Relaxed structures from a DFT study of a free-standing (110) film of 10 cation layers cut from polar orthorhombic (Pca21) HfO2; polar axis c, bare

They can include metastable forms, forms that only their symmetry keeps from distorting, and reference structures, such as a clean host or a free molecule. Many lattices were held, and may come from another functional. Learned potentials proposed many of the starting structures, and made any amorphous part.

A film (20 Hf and 40 O atoms), relaxed in r2SCAN+rVV10:
60
Lattice="5.0381 0 0 0 7.2419 0 0 0 30.6" pbc="T T F"
O 2.884 0.851 7.016
O 0.034 5.235 6.991
O 2.466 5.324 7.166
Hf 1.23 3.649 7.43
O 0.405 1.746 7.538
Hf 1.309 6.984 7.465
O 3.033 3.246 8.308
Hf 3.766 5.199 8.729
Hf 3.739 1.405 8.764
O 5.013 6.885 9.092
O 0.511 4.059 9.192
O 2.474 6.932 9.195
O 5.022 1.785 10.556
O 3.071 4.61 10.603
O 2.499 1.869 10.671
Hf 1.224 0.081 10.869
Hf 1.265 3.53 11.028
O 0.557 5.493 11.47
O 3.072 6.997 11.9
Hf 3.764 1.694 12.374
Hf 3.766 5.194 12.512
O 5.027 3.366 12.708
O 0.554 0.655 12.761
O 2.51 3.473 12.793
O 3.085 1.135 14.22
O 5.027 5.549 14.194
O 2.509 5.651 14.294
Hf 1.247 3.835 14.47
Hf 1.253 0.084 14.589
O 0.574 2.027 15.097
O 3.094 3.529 15.499
Hf 3.772 5.472 16.008
Hf 3.766 1.72 16.128
O 5.028 7.147 16.302
O 2.509 0.007 16.404
O 0.566 4.421 16.378
O 5.029 2.083 17.805
O 3.073 4.901 17.837
O 2.508 2.19 17.889
Hf 1.246 0.363 18.085
Hf 1.246 3.862 18.224
O 0.553 5.801 18.696
O 3.077 0.064 19.126
Hf 3.783 2.027 19.569
Hf 3.743 5.476 19.729
O 5.018 3.688 19.926
O 0.552 0.947 19.995
O 2.503 3.772 20.043
O 3.03 1.498 21.405
O 4.993 5.868 21.402
O 2.494 5.914 21.506
Hf 1.22 4.153 21.835
Hf 1.248 0.358 21.867
O 0.513 2.312 22.288
O 2.927 3.811 23.057
Hf 3.828 5.816 23.134
Hf 3.749 1.908 23.167
O 4.986 0.233 23.43
O 2.555 0.322 23.609
O 0.367 4.708 23.582
